Relaxed surfaces of NbMg4Rh4Ga (Amm2)

Miller indices refer to the conventional cell with roughly a = 4.4 Å, b = 4.4 Å, c = 16.4 Å. A slab's termination, or an adsorbate's site, needn't be the most stable one. Unless it was free, the lattice is the bulk crystal's, which may come from another functional.

A (001) slab (1 Ga, 4 Mg, 1 Nb and 4 Rh atoms), relaxed in RPBE with the first 2 atoms held:
10
Lattice="4.451 0 0 0 4.4685 0 0 0 21.0417" pbc="T T F"
Nb 2.225 0 10.501
Mg 0 2.234 10.478
Mg 0 2.234 7.321
Ga 2.225 0 7.522
Rh 0 0 8.869
Rh 2.225 2.234 8.869
Rh 0 0 12.017
Rh 2.225 2.234 12.018
Mg 2.225 0 13.626
Mg 0 2.234 13.563

A (001) slab with CO added as an adsorbate (1 C, 2 Ga, 8 Mg, 2 Nb, 1 O and 8 Rh atoms), relaxed in RPBE with the first 12 atoms held:
22
Lattice="4.451 4.4685 0 -4.451 4.4685 0 0 0 21.0417" pbc="T T F"
Mg 0 2.234 6.228
Mg -2.225 4.469 6.166
Mg 2.225 4.469 6.166
Mg 0 6.703 6.228
Rh 0 0 7.775
Rh -2.225 2.234 7.774
Rh 2.225 2.234 7.774
Rh 0 4.469 7.775
Mg 0 2.234 9.314
Nb -2.225 4.469 9.29
Nb 2.225 4.469 9.29
Mg 0 6.703 9.314
Rh 0 0.008 10.925
Rh -2.217 2.234 10.925
Rh 2.217 2.234 10.925
Rh 0 4.46 10.925
Ga -2.226 4.468 12.258
Ga 2.226 4.468 12.258
Mg 0 2.234 12.549
Mg 0 6.703 12.462
C 0 2.229 14.808
O -0.002 2.227 15.958

A (001) slab with CO added as an adsorbate (1 C, 2 Ga, 8 Mg, 2 Nb, 1 O and 8 Rh atoms), relaxed in RPBE with the first 12 atoms held:
22
Lattice="4.451 4.4685 0 -4.451 4.4685 0 0 0 21.0417" pbc="T T F"
Mg 0 2.234 6.071
Mg 0 6.703 6.071
Ga -2.225 4.469 6.272
Ga 2.225 4.469 6.272
Rh 0 0 7.619
Rh -2.225 2.234 7.619
Rh 2.225 2.234 7.619
Rh 0 4.469 7.619
Mg 0 2.234 9.228
Mg 0 6.703 9.228
Nb -2.225 4.469 9.251
Nb 2.225 4.469 9.251
Rh 0 0.012 10.769
Rh -2.213 2.234 10.77
Rh 2.213 2.234 10.77
Rh 0 4.456 10.769
Mg 0 6.703 12.298
Mg 0.001 2.234 12.382
Mg -2.226 4.469 12.378
Mg 2.225 4.469 12.378
C 0.005 2.214 14.642
O 0.006 2.201 15.798

A (001) slab with CO added as an adsorbate (1 C, 2 Ga, 8 Mg, 2 Nb, 1 O and 8 Rh atoms), relaxed in RPBE with the first 12 atoms held:
22
Lattice="4.451 4.4685 0 -4.451 4.4685 0 0 0 21.0417" pbc="T T F"
Mg 0 2.234 6.071
Mg 0 6.703 6.071
Ga -2.225 4.469 6.272
Ga 2.225 4.469 6.272
Rh 0 0 7.619
Rh -2.225 2.234 7.619
Rh 2.225 2.234 7.619
Rh 0 4.469 7.619
Mg 0 2.234 9.228
Mg 0 6.703 9.228
Nb -2.225 4.469 9.251
Nb 2.225 4.469 9.251
Rh -0.008 4.471 10.711
Rh -0.007 0.016 10.778
Rh 2.213 2.229 10.806
Rh -2.209 2.262 10.833
Mg 0.041 2.279 12.399
Mg 2.153 4.441 12.418
Mg -0.054 6.688 12.385
Mg -2.173 4.528 12.471
C 2.093 6.69 12.907
O -1.511 2.847 13.718
